Relaxed crystal structures

Rb2Hg3S4 (Ibam), relaxed in r2SCAN:
{"group": "Ibam", "cell": {"a": 6.292, "b": 11.389, "c": 14.176}, "sites": [["Rb", "8j", 0.2387, 0.3789, 0], ["Hg", "4a", 0, 0, 0.25], ["Hg", "8g", 0, 0.3449, 0.25], ["S", "16k", 0.2268, 0.1308, 0.1376]]}

RbHg4 (Cmmm), relaxed in r2SCAN:
{"group": "Cmmm", "cell": {"a": 4.539, "b": 16.675, "c": 4.503}, "sites": [["Rb", "2a", 0, 0, 0], ["Hg", "4j", 0, 0.1733, 0.5], ["Hg", "4i", 0, 0.328, 0]]}

RbRhHg4 (P4/mmm), relaxed in r2SCAN:
{"group": "P4/mmm", "cell": {"a": 4.425, "c": 9.17}, "sites": [["Rh", "1a", 0, 0, 0], ["Rb", "1d", 0.5, 0.5, 0.5], ["Hg", "4i", 0, 0.5, 0.1774]]}

Rb2Hg3O4 (Ibam), relaxed in r2SCAN:
{"group": "Ibam", "cell": {"a": 5.728, "b": 9.838, "c": 12.413}, "sites": [["Rb", "8j", 0.2899, 0.3695, 0], ["Hg", "4a", 0, 0, 0.25], ["Hg", "8g", 0, 0.3451, 0.25], ["O", "16k", 0.2276, 0.1386, 0.1447]]}

Rb2Hg5S6 (F222), relaxed in r2SCAN:
{"group": "F222", "cell": {"a": 6.446, "b": 17.363, "c": 14.307}, "sites": [["Rb", "8i", 0.25, 0.912, 0.25], ["Hg", "4a", 0, 0, 0], ["Hg", "8f", 0, 0.4072, 0], ["Hg", "8f", 0, 0.2169, 0], ["S", "16k", 0.2258, 0.0873, 0.1075], ["S", "8h", 0.25, 0.25, 0.883]]}

RbHgBi (P4/nmm), relaxed in r2SCAN:
{"group": "P4/nmm", "origin": 2, "cell": {"a": 5.186, "c": 8.343}, "sites": [["Hg", "2a", 0.75, 0.25, 0], ["Bi", "2c", 0.25, 0.25, 0.201], ["Rb", "2c", 0.25, 0.25, 0.6814]]}

RbHgBi (P63/mmc), relaxed in r2SCAN:
{"group": "P6_3/mmc", "cell": {"a": 5.013, "c": 11.003}, "sites": [["Rb", "2a", 0, 0, 0], ["Hg", "2c", "1/3", "2/3", 0.25], ["Bi", "2d", "1/3", "2/3", 0.75]]}

RbHg3 (P63/mmc), relaxed in r2SCAN:
{"group": "P6_3/mmc", "cell": {"a": 7.609, "c": 5.318}, "sites": [["Rb", "2c", "1/3", "2/3", 0.25], ["Hg", "6h", 0.857, 0.714, 0.25]]}
